Relaxed structures: In0.625Al0.1875Ga0.1875As/In0.375Al0.625As0.75P0.25 on InP(001)

Each layer is strained to the substrate's lattice, and an alloy is one quasirandom cell.

A superlattice of the two layers (Al18As43Ga4In26P5), relaxed in r2SCAN:
96
Lattice="8.3226 0 0 0 8.3226 0 0 0 34.8061" pbc="T T T"
Al 4.16 0.001 0.764
In 8.307 0.01 0.818
Ga 4.148 4.159 0.795
In 0.003 4.149 0.863
As 2.2 0.017 2.214
As 2.203 4.145 2.259
As 6.112 4.239 2.276
As 6.107 8.239 2.261
Al 6.16 6.242 3.716
In 2.182 2.07 3.824
In 6.165 2.076 3.753
In 2.159 6.254 3.766
As 8.21 6.242 5.069
As 8.308 2.079 5.219
As 4.275 6.251 5.317
As 4.209 2.081 5.473
Ga 4.203 4.209 6.737
In 8.282 4.209 6.712
Al 4.197 8.284 6.734
In 8.274 8.275 6.713
As 2.185 4.177 8.114
As 2.182 8.31 8.1
As 6.137 4.261 8.236
As 6.126 8.221 8.224
In 2.176 2.076 9.681
In 6.174 2.073 9.678
Ga 6.163 6.249 9.681
In 2.156 6.25 9.682
As 8.219 6.258 10.998
As 0 2.065 11.121
As 4.262 6.263 11.254
As 4.193 2.071 11.377
Ga 4.213 4.206 12.639
In 8.271 4.204 12.586
In 8.276 8.279 12.644
Al 4.204 8.29 12.697
As 2.165 4.196 13.961
As 6.157 4.271 14.136
As 2.166 8.296 14.052
As 6.15 8.208 14.203
In 2.118 2.125 15.533
In 6.213 2.103 15.603
In 2.111 6.203 15.601
Al 6.209 6.211 15.65
As 0.024 2.18 17.09
As 4.236 6.144 17.123
As 8.247 6.141 17.056
As 4.142 2.175 17.162
In 0.046 0 18.535
Al 0 4.161 18.524
Al 4.158 4.161 18.565
In 4.11 8.318 18.586
As 2.072 4.088 19.917
As 6.248 4.157 19.885
As 6.252 8.32 20.031
P 2.066 0.075 20.081
Al 2.077 2.065 21.385
In 6.24 2.108 21.517
In 2.078 6.245 21.454
In 6.24 6.209 21.517
As 0.143 2.076 22.905
As 4.014 2.076 22.921
As 0.02 6.249 23.048
As 4.138 6.249 23.063
Al 0.077 0.038 24.322
Al 0.046 4.126 24.268
Al 4.11 4.126 24.3
Al 4.076 0.038 24.354
As 6.257 4.047 25.537
As 6.257 0.111 25.588
P 2.057 0.004 25.706
As 2.059 4.162 25.665
Al 2.027 2.066 26.979
Al 6.302 2.101 27.017
In 6.291 6.22 27.022
Al 2.027 6.26 26.991
P 0.022 2.163 28.3
As 4.148 2.166 28.258
P 0.132 6.165 28.416
As 4.034 6.167 28.386
Al 0.06 4.129 29.688
Al 4.115 4.123 29.732
In 0.085 0.04 29.77
In 4.087 0.05 29.791
As 6.248 4.15 30.974
As 2.086 4.027 31.147
As 6.245 8.32 31.205
P 2.089 0.121 31.343
In 2.108 6.229 32.618
In 6.214 6.169 32.642
Al 2.108 2.075 32.687
In 6.216 2.139 32.656
As 0.085 2.102 34.069
As 0.006 6.218 34.125
As 4.084 2.096 34.201
As 4.153 6.225 34.247
